Relaxed surfaces of Y3VO6 (Cmc21)

Miller indices refer to the conventional cell with roughly a = 8.9 Å, b = 11.2 Å, c = 5.4 Å. A slab's termination, or an adsorbate's site, needn't be the most stable one. Unless it was free, the lattice is the bulk crystal's, which may come from another functional.

A (110) slab (48 O, 8 V and 24 Y atoms, net moment 16 μB), relaxed in r2SCAN+U with the first 40 atoms held:
80
Lattice="5.4669 7.0909 0 -5.4669 7.0909 0 0 0 28.5711" pbc="T T F"
O -0.875 5.672 10.115
O -0.875 12.763 10.115
Y -2.177 3.644 10.286
Y -2.177 10.735 10.286
O -0.937 1.725 10.572
O -0.937 8.816 10.572
O -3.67 9.11 10.806
O 1.797 9.11 10.806
Y -2.427 7.245 10.969
Y 3.04 7.245 10.969
O -3.447 5.224 11.546
O 2.02 5.224 11.546
V 0.138 5.417 11.701
V 0.138 12.508 11.701
O -0.875 3.928 12.301
O -0.875 11.019 12.301
Y 0.307 1.981 12.426
Y 0.307 9.072 12.426
O -0.771 6.742 12.758
O 4.696 6.742 12.758
O -3.504 7.439 13.314
O 1.963 7.439 13.314
Y -2.427 5.11 13.646
Y 3.04 5.11 13.646
O 1.858 3.162 13.77
O 1.858 10.253 13.77
V -2.595 8.764 14.371
V 2.871 8.764 14.371
O -0.714 1.867 14.525
O -0.714 8.958 14.525
Y -5.16 6.936 15.103
Y 0.307 6.936 15.103
O -0.937 5.072 15.265
O -0.937 12.163 15.265
O -3.67 5.366 15.5
O 1.797 5.366 15.5
Y 0.557 3.447 15.785
Y 0.557 10.538 15.785
O -3.608 8.51 15.956
O 1.858 8.51 15.956
O -3.418 5.571 6.591
O 2.052 5.571 6.591
O -3.525 8.769 6.842
O 1.943 8.77 6.843
Y -2.623 3.592 6.893
Y -2.623 10.683 6.893
V -2.651 7.177 7.285
V 2.817 7.178 7.286
O -0.827 7.296 7.648
O 4.641 7.296 7.648
O -0.936 3.571 8.163
O -0.936 10.661 8.162
Y 0.363 5.498 8.258
Y 0.362 12.588 8.258
O 1.744 3.763 8.702
O 1.744 10.855 8.702
Y 0.529 1.816 8.817
Y 0.529 8.907 8.816
O -3.633 6.996 9.017
O 1.835 6.996 9.016
O -0.898 7.185 17.056
O 4.567 7.186 17.055
Y -2.204 5.274 17.254
Y 3.263 5.274 17.255
O -0.989 3.328 17.369
O -0.99 10.418 17.368
Y -2.37 8.684 17.813
Y 3.097 8.684 17.814
O 1.797 3.522 17.909
O 1.797 10.612 17.908
O -3.558 6.885 18.427
O 1.906 6.886 18.422
V -5.382 7.004 18.786
V 0.083 7.007 18.787
Y 0.111 3.502 19.178
O -0.792 5.414 19.229
Y 0.11 10.591 19.177
O -0.792 12.504 19.227
O -0.679 1.521 19.479
O -0.687 8.613 19.48

A (110) slab with H2O added as an adsorbate (2 H, 49 O, 8 V and 24 Y atoms, net moment 16 μB), relaxed in r2SCAN+U with the first 24 atoms held:
83
Lattice="5.4669 7.0909 0 -5.4669 7.0909 0 0 0 28.5711" pbc="T T F"
O -3.418 5.571 6.591
O 2.052 5.571 6.591
O -3.525 8.769 6.842
O 1.943 8.77 6.843
Y -2.623 3.592 6.893
Y -2.623 10.683 6.893
V -2.651 7.177 7.285
V 2.817 7.178 7.286
O -0.827 7.296 7.648
O 4.641 7.296 7.648
O -0.936 3.571 8.163
O -0.936 10.661 8.162
Y 0.363 5.498 8.258
Y 0.362 12.588 8.258
O 1.744 3.763 8.702
O 1.744 10.855 8.702
Y 0.529 1.816 8.817
Y 0.529 8.907 8.816
O -3.633 6.996 9.017
O 1.835 6.996 9.016
O -0.875 5.672 10.115
O -0.875 12.763 10.115
Y -2.177 3.644 10.286
Y -2.177 10.735 10.286
O -0.933 1.768 10.511
O -0.935 8.868 10.512
O -3.672 9.115 10.81
O 1.799 9.089 10.819
Y 3.057 7.25 10.888
Y -2.424 7.264 10.89
O -3.462 5.258 11.51
O 2.032 5.254 11.53
V 0.145 5.424 11.701
V 0.12 12.516 11.73
O -0.888 3.935 12.28
O -0.888 11.022 12.337
Y 0.305 1.988 12.412
Y 0.303 9.042 12.408
O -0.785 6.783 12.67
O 4.687 6.8 12.718
O -3.501 7.494 13.301
O 1.939 7.403 13.389
Y -2.417 5.171 13.583
Y 3.019 5.172 13.671
O 1.86 10.271 13.711
O 1.821 3.23 13.768
V -2.602 8.821 14.325
V 2.867 8.798 14.357
O -0.711 8.919 14.534
O -0.712 1.918 14.56
O -0.933 5.115 15.205
Y -5.183 7.016 15.183
Y 0.363 6.958 15.202
O -0.948 12.267 15.265
O -3.678 5.43 15.402
O 1.81 5.33 15.621
Y 0.532 10.591 15.673
Y 0.558 3.498 15.795
O 1.896 8.542 15.943
O -3.581 8.612 15.941
Y -2.299 5.311 17.09
O 4.604 7.26 17.124
O -0.809 7.105 17.164
Y 3.343 5.284 17.324
O -0.962 10.403 17.312
O -0.94 3.547 17.525
O 1.768 10.724 17.553
Y -2.326 8.76 17.833
Y 3.114 8.829 17.918
O 1.851 3.545 18.067
O -3.428 6.835 18.39
O 1.981 6.919 18.433
V -5.258 6.98 18.775
V 0.199 7.081 18.788
Y 0.328 10.544 19.143
O -0.639 12.466 19.209
Y 0.164 3.514 19.31
O -0.41 1.514 19.495
O -0.688 8.622 19.469
O -0.537 5.585 19.904
O 2.346 9.749 19.932
H -1.266 5.92 20.432
H 2.544 9.178 20.679

A (110) slab with H2O added as an adsorbate (2 H, 49 O, 8 V and 24 Y atoms, net moment 16 μB), relaxed in r2SCAN+U with the first 24 atoms held:
83
Lattice="5.4669 7.0909 0 -5.4669 7.0909 0 0 0 28.5711" pbc="T T F"
O -3.418 5.571 6.591
O 2.052 5.571 6.591
O -3.525 8.769 6.842
O 1.943 8.77 6.843
Y -2.623 3.592 6.893
Y -2.623 10.683 6.893
V -2.651 7.177 7.285
V 2.817 7.178 7.286
O -0.827 7.296 7.648
O 4.641 7.296 7.648
O -0.936 3.571 8.163
O -0.936 10.661 8.162
Y 0.363 5.498 8.258
Y 0.362 12.588 8.258
O 1.744 3.763 8.702
O 1.744 10.855 8.702
Y 0.529 1.816 8.817
Y 0.529 8.907 8.816
O -3.633 6.996 9.017
O 1.835 6.996 9.016
O -0.875 5.672 10.115
O -0.875 12.763 10.115
Y -2.177 3.644 10.286
Y -2.177 10.735 10.286
O -0.931 1.773 10.515
O -0.932 8.861 10.51
O -3.667 9.1 10.814
O 1.8 9.102 10.809
Y -2.415 7.251 10.888
Y 3.05 7.254 10.886
O -3.443 5.253 11.524
O 2.018 5.258 11.518
V 0.133 5.427 11.717
V 0.14 12.507 11.713
O -0.887 3.937 12.315
O -0.889 11.022 12.3
Y 0.303 1.974 12.402
Y 0.306 9.059 12.402
O -0.783 6.794 12.693
O 4.694 6.784 12.7
O -3.507 7.43 13.341
O 1.962 7.458 13.327
Y 3.041 5.186 13.628
O 1.854 3.214 13.724
Y -2.422 5.181 13.653
O 1.837 10.316 13.725
V -2.591 8.813 14.292
V 2.877 8.824 14.299
O -0.707 1.878 14.518
O -0.707 8.968 14.531
Y -5.139 6.97 15.172
Y 0.328 7.002 15.229
O -0.929 12.211 15.233
O -0.929 5.165 15.259
O 1.817 5.406 15.505
O -3.649 5.359 15.57
Y 0.558 3.513 15.715
Y 0.563 10.585 15.724
O -3.605 8.577 15.885
O 1.887 8.633 15.906
O -0.892 7.228 17.136
O 4.573 7.205 17.059
Y 3.265 5.296 17.23
Y -2.174 5.276 17.299
O -0.946 3.362 17.364
O -0.964 10.425 17.358
O 1.803 3.603 17.73
Y -2.428 8.745 17.76
Y 3.129 8.751 17.793
O 1.833 10.639 17.965
O -3.56 6.885 18.403
O 1.877 6.969 18.393
V -5.386 7.004 18.771
V 0.073 7.043 18.855
Y 0.26 3.487 19.172
Y 0.113 10.617 19.169
O -0.804 12.513 19.228
O -0.687 5.404 19.285
O -0.636 1.535 19.454
O -0.771 8.661 19.592
H -2.172 8.993 20.236
O -3.172 9.239 20.275
H -3.604 8.411 20.529

A (110) slab with H2O added as an adsorbate (2 H, 49 O, 8 V and 24 Y atoms, net moment 16 μB), relaxed in r2SCAN+U with the first 24 atoms held:
83
Lattice="5.4669 7.0909 0 -5.4669 7.0909 0 0 0 28.5711" pbc="T T F"
O -3.418 5.571 6.591
O 2.052 5.571 6.591
O -3.525 8.769 6.842
O 1.943 8.77 6.843
Y -2.623 3.592 6.893
Y -2.623 10.683 6.893
V -2.651 7.177 7.285
V 2.817 7.178 7.286
O -0.827 7.296 7.648
O 4.641 7.296 7.648
O -0.936 3.571 8.163
O -0.936 10.661 8.162
Y 0.363 5.498 8.258
Y 0.362 12.588 8.258
O 1.744 3.763 8.702
O 1.744 10.855 8.702
Y 0.529 1.816 8.817
Y 0.529 8.907 8.816
O -3.633 6.996 9.017
O 1.835 6.996 9.016
O -0.875 5.672 10.115
O -0.875 12.763 10.115
Y -2.177 3.644 10.286
Y -2.177 10.735 10.286
O -0.931 1.775 10.511
O -0.932 8.863 10.512
O -3.667 9.098 10.819
O 1.801 9.101 10.81
Y -2.415 7.251 10.888
Y 3.054 7.255 10.884
O -3.445 5.257 11.525
O 2.017 5.26 11.52
V 0.132 5.422 11.72
V 0.137 12.517 11.716
O -0.891 3.933 12.313
O -0.889 11.028 12.304
Y 0.301 1.968 12.408
Y 0.308 9.066 12.402
O -0.779 6.794 12.699
O 4.682 6.798 12.682
O 1.958 7.453 13.345
O -3.511 7.433 13.352
Y 3.041 5.188 13.63
O 1.848 3.218 13.724
Y -2.426 5.18 13.652
O 1.842 10.313 13.726
V -2.589 8.821 14.294
V 2.877 8.824 14.308
O -0.704 1.869 14.542
O -0.703 8.979 14.527
O -0.924 5.151 15.242
Y -5.124 6.984 15.221
Y 0.322 6.992 15.198
O -0.927 12.242 15.229
O 1.811 5.391 15.526
O -3.651 5.36 15.571
Y 0.56 3.502 15.736
Y 0.558 10.591 15.723
O -3.581 8.598 15.894
O 1.889 8.635 15.915
O -0.901 7.225 17.085
O 4.594 7.194 17.123
Y 3.256 5.313 17.225
Y -2.182 5.288 17.3
O -0.95 3.385 17.366
O -0.962 10.482 17.352
O 1.818 3.565 17.818
Y -2.38 8.736 17.78
Y 3.133 8.774 17.797
O 1.827 10.657 17.983
O -3.605 6.948 18.417
O 1.911 6.963 18.38
V 0.095 7.06 18.803
V -5.414 7.039 18.872
Y 0.229 3.583 19.21
O -0.768 5.458 19.236
Y 0.094 10.631 19.18
O -0.916 12.529 19.345
O -0.632 1.592 19.503
O -0.688 8.663 19.476
H 2.957 4.952 20.15
O 2.178 4.514 20.592
H 2.067 5.009 21.41

A (110) slab with H2O added as an adsorbate (2 H, 49 O, 8 V and 24 Y atoms, net moment 16 μB), relaxed in r2SCAN+U with the first 24 atoms held:
83
Lattice="5.4669 7.0909 0 -5.4669 7.0909 0 0 0 28.5711" pbc="T T F"
O -3.418 5.571 6.591
O 2.052 5.571 6.591
O -3.525 8.769 6.842
O 1.943 8.77 6.843
Y -2.623 3.592 6.893
Y -2.623 10.683 6.893
V -2.651 7.177 7.285
V 2.817 7.178 7.286
O -0.827 7.296 7.648
O 4.641 7.296 7.648
O -0.936 3.571 8.163
O -0.936 10.661 8.162
Y 0.363 5.498 8.258
Y 0.362 12.588 8.258
O 1.744 3.763 8.702
O 1.744 10.855 8.702
Y 0.529 1.816 8.817
Y 0.529 8.907 8.816
O -3.633 6.996 9.017
O 1.835 6.996 9.016
O -0.875 5.672 10.115
O -0.875 12.763 10.115
Y -2.177 3.644 10.286
Y -2.177 10.735 10.286
O -0.932 1.768 10.512
O -0.933 8.869 10.513
O -3.671 9.113 10.809
O 1.8 9.091 10.817
Y -2.42 7.264 10.888
Y 3.057 7.251 10.889
O -3.458 5.258 11.511
O 2.033 5.254 11.53
V 0.147 5.423 11.701
V 0.124 12.516 11.727
O -0.885 3.935 12.282
O -0.886 11.024 12.333
Y 0.307 1.986 12.411
Y 0.305 9.047 12.408
O -0.779 6.784 12.672
O 4.691 6.8 12.714
O -3.5 7.49 13.306
O 1.945 7.408 13.384
Y -2.416 5.174 13.588
Y 3.027 5.172 13.67
O 1.863 10.275 13.714
O 1.827 3.228 13.764
V -2.598 8.821 14.326
V 2.87 8.8 14.355
O -0.707 8.924 14.53
O -0.708 1.914 14.557
O -0.928 5.117 15.205
Y -5.178 7.015 15.188
Y 0.366 6.96 15.192
O -0.941 12.266 15.263
O -3.669 5.433 15.416
O 1.816 5.332 15.619
Y 0.538 10.592 15.679
Y 0.561 3.499 15.785
O 1.9 8.54 15.943
O -3.58 8.617 15.944
Y -2.285 5.309 17.102
O -0.811 7.12 17.145
O 4.607 7.253 17.128
Y 3.343 5.285 17.328
O -0.96 10.406 17.317
O -0.938 3.521 17.5
O 1.773 10.724 17.559
Y -2.33 8.766 17.834
Y 3.116 8.822 17.917
O 1.853 3.553 18.075
O -3.421 6.838 18.401
O 1.978 6.915 18.442
V -5.252 6.98 18.778
V 0.19 7.089 18.769
Y 0.332 10.547 19.147
O -0.635 12.466 19.215
Y 0.148 3.519 19.298
O -0.402 1.516 19.493
O -0.683 8.622 19.471
O -0.663 5.577 19.785
O 2.355 9.753 19.931
H -1.435 5.905 20.255
H 2.554 9.187 20.681

A (110) slab with NH3 added as an adsorbate (3 H, 1 N, 48 O, 8 V and 24 Y atoms, net moment 16 μB), relaxed in r2SCAN+U with the first 24 atoms held:
84
Lattice="5.4669 7.0909 0 -5.4669 7.0909 0 0 0 28.5711" pbc="T T F"
O -3.418 5.571 6.591
O 2.052 5.571 6.591
O -3.525 8.769 6.842
O 1.943 8.77 6.843
Y -2.623 3.592 6.893
Y -2.623 10.683 6.893
V -2.651 7.177 7.285
V 2.817 7.178 7.286
O -0.827 7.296 7.648
O 4.641 7.296 7.648
O -0.936 3.571 8.163
O -0.936 10.661 8.162
Y 0.363 5.498 8.258
Y 0.362 12.588 8.258
O 1.744 3.763 8.702
O 1.744 10.855 8.702
Y 0.529 1.816 8.817
Y 0.529 8.907 8.816
O -3.633 6.996 9.017
O 1.835 6.996 9.016
O -0.875 5.672 10.115
O -0.875 12.763 10.115
Y -2.177 3.644 10.286
Y -2.177 10.735 10.286
O -0.933 1.776 10.515
O -0.932 8.858 10.511
O -3.666 9.092 10.816
O 1.796 9.111 10.81
Y -2.411 7.252 10.89
Y 3.047 7.263 10.89
O -3.436 5.253 11.529
O 2.009 5.256 11.512
V 0.125 5.427 11.724
V 0.146 12.511 11.703
O -0.886 3.935 12.33
O -0.887 11.024 12.283
Y 0.308 1.962 12.407
Y 0.305 9.074 12.409
O -0.774 6.8 12.714
O 4.694 6.781 12.682
O 1.967 7.484 13.31
O -3.517 7.413 13.381
Y 3.044 5.167 13.592
O 1.863 3.182 13.722
Y -2.438 5.17 13.668
O 1.829 10.317 13.759
V 2.868 8.819 14.324
V -2.597 8.797 14.369
O -0.709 1.84 14.522
O -0.708 9.002 14.554
Y -5.111 6.957 15.166
Y 0.287 7.011 15.186
O -0.931 12.199 15.202
O -0.943 5.175 15.261
O 1.796 5.427 15.428
O -3.659 5.337 15.611
Y 0.537 3.496 15.691
Y 0.557 10.585 15.775
O 1.877 8.614 15.94
O -3.57 8.537 15.956
Y 3.192 5.297 17.109
O 4.639 7.13 17.105
O -0.872 7.257 17.124
O -0.981 3.311 17.303
Y -2.132 5.289 17.319
O -0.942 10.586 17.486
O 1.759 3.629 17.585
Y 3.118 8.763 17.819
Y -2.354 8.821 17.946
O 1.847 10.657 18.063
O 2.06 6.82 18.407
O -3.5 6.924 18.476
V -5.301 7.081 18.727
V 0.227 6.967 18.761
Y 0.287 3.453 19.154
O -0.659 5.376 19.195
Y 0.146 10.614 19.285
O -0.696 1.507 19.452
O -0.334 8.6 19.477
O -0.817 12.65 19.635
H 3.892 5.965 20.071
N -3.078 9.855 20.128
H -2.649 10.718 20.464
H -2.994 9.225 20.922

A (110) slab with NH3 added as an adsorbate (3 H, 1 N, 48 O, 8 V and 24 Y atoms, net moment 16 μB), relaxed in r2SCAN+U with the first 24 atoms held:
84
Lattice="5.4669 7.0909 0 -5.4669 7.0909 0 0 0 28.5711" pbc="T T F"
O -3.418 5.571 6.591
O 2.052 5.571 6.591
O -3.525 8.769 6.842
O 1.943 8.77 6.843
Y -2.623 3.592 6.893
Y -2.623 10.683 6.893
V -2.651 7.177 7.285
V 2.817 7.178 7.286
O -0.827 7.296 7.648
O 4.641 7.296 7.648
O -0.936 3.571 8.163
O -0.936 10.661 8.162
Y 0.363 5.498 8.258
Y 0.362 12.588 8.258
O 1.744 3.763 8.702
O 1.744 10.855 8.702
Y 0.529 1.816 8.817
Y 0.529 8.907 8.816
O -3.633 6.996 9.017
O 1.835 6.996 9.016
O -0.875 5.672 10.115
O -0.875 12.763 10.115
Y -2.177 3.644 10.286
Y -2.177 10.735 10.286
O -0.932 1.774 10.512
O -0.932 8.863 10.511
O -3.667 9.099 10.817
O 1.801 9.1 10.812
Y -2.415 7.251 10.887
Y 3.054 7.253 10.885
O -3.447 5.257 11.524
O 2.018 5.259 11.521
V 0.134 5.422 11.718
V 0.136 12.514 11.716
O -0.891 3.934 12.31
O -0.89 11.026 12.306
Y 0.301 1.97 12.406
Y 0.305 9.063 12.402
O -0.778 6.794 12.695
O 4.685 6.794 12.688
O -3.509 7.436 13.347
O 1.958 7.446 13.348
Y -2.425 5.181 13.647
Y 3.039 5.185 13.638
O 1.844 3.22 13.725
O 1.844 10.31 13.726
V -2.592 8.821 14.293
V 2.877 8.821 14.308
O -0.705 1.871 14.535
O -0.706 8.975 14.526
O -0.924 5.152 15.239
Y -5.132 6.982 15.211
Y 0.325 6.989 15.199
O -0.927 12.235 15.232
O 1.813 5.385 15.543
O -3.652 5.365 15.561
Y 0.557 3.501 15.737
Y 0.559 10.591 15.717
O -3.588 8.604 15.892
O 1.881 8.623 15.912
O -0.894 7.223 17.091
O 4.582 7.194 17.108
O -0.964 3.374 17.347
Y -2.183 5.287 17.285
Y 3.26 5.301 17.251
O -0.963 10.468 17.344
Y -2.384 8.738 17.774
Y 3.124 8.758 17.791
O 1.816 3.561 17.858
O 1.83 10.652 17.954
O -3.593 6.949 18.409
O 1.898 6.954 18.422
V -5.405 7.036 18.849
V 0.075 7.061 18.819
Y 0.184 3.557 19.213
O -0.781 5.455 19.244
Y 0.112 10.623 19.161
O -0.844 12.522 19.312
O -0.667 1.573 19.497
O -0.718 8.669 19.498
H 2.679 4.849 20.434
N 2.001 4.283 20.955
H 2.533 3.537 21.394
H 1.668 4.876 21.709

A (110) slab (48 O, 8 V and 24 Y atoms, net moment 16 μB), relaxed in r2SCAN+U with the first 24 atoms held:
80
Lattice="5.4669 7.0909 0 -5.4669 7.0909 0 0 0 28.5711" pbc="T T F"
O -3.418 5.571 6.591
O 2.052 5.571 6.591
O -3.525 8.769 6.842
O 1.943 8.77 6.843
Y -2.623 3.592 6.893
Y -2.623 10.683 6.893
V -2.651 7.177 7.285
V 2.817 7.178 7.286
O -0.827 7.296 7.648
O 4.641 7.296 7.648
O -0.936 3.571 8.163
O -0.936 10.661 8.162
Y 0.363 5.498 8.258
Y 0.362 12.588 8.258
O 1.744 3.763 8.702
O 1.744 10.855 8.702
Y 0.529 1.816 8.817
Y 0.529 8.907 8.816
O -3.633 6.996 9.017
O 1.835 6.996 9.016
O -0.875 5.672 10.115
O -0.875 12.763 10.115
Y -2.177 3.644 10.286
Y -2.177 10.735 10.286
O -0.932 1.773 10.51
O -0.932 8.864 10.51
O -3.666 9.099 10.814
O 1.801 9.099 10.813
Y -2.414 7.252 10.886
Y 3.053 7.252 10.886
O -3.447 5.259 11.522
O 2.019 5.26 11.522
V 0.135 5.423 11.717
V 0.135 12.514 11.717
O -0.891 3.935 12.307
O -0.891 11.026 12.307
Y 0.303 1.971 12.403
Y 0.304 9.061 12.403
O -0.78 6.796 12.689
O 4.687 6.796 12.689
O -3.508 7.441 13.351
O 1.96 7.442 13.351
Y -2.426 5.185 13.644
Y 3.041 5.186 13.644
O 1.843 3.223 13.721
O 1.843 10.314 13.721
V -2.59 8.826 14.299
V 2.877 8.825 14.301
O -0.705 1.881 14.526
O -0.704 8.972 14.526
O -0.924 5.15 15.233
Y -5.134 6.989 15.21
Y 0.333 6.988 15.21
O -0.924 12.241 15.233
O -3.651 5.371 15.556
O 1.815 5.371 15.556
Y 0.556 3.504 15.718
Y 0.556 10.595 15.717
O -3.589 8.632 15.901
O 1.877 8.632 15.902
O -0.892 7.215 17.089
O 4.574 7.215 17.088
O -0.959 3.375 17.343
Y -2.198 5.304 17.282
Y 3.269 5.303 17.281
O -0.959 10.467 17.343
Y -2.367 8.745 17.786
Y 3.099 8.745 17.787
O 1.834 3.563 17.952
O 1.834 10.654 17.953
O 1.889 6.95 18.382
O -3.578 6.951 18.381
V -5.391 7.05 18.82
V 0.077 7.05 18.821
Y 0.119 3.536 19.172
Y 0.118 10.628 19.172
O -0.786 5.448 19.255
O -0.787 12.54 19.253
O -0.698 1.569 19.481
O -0.698 8.66 19.481
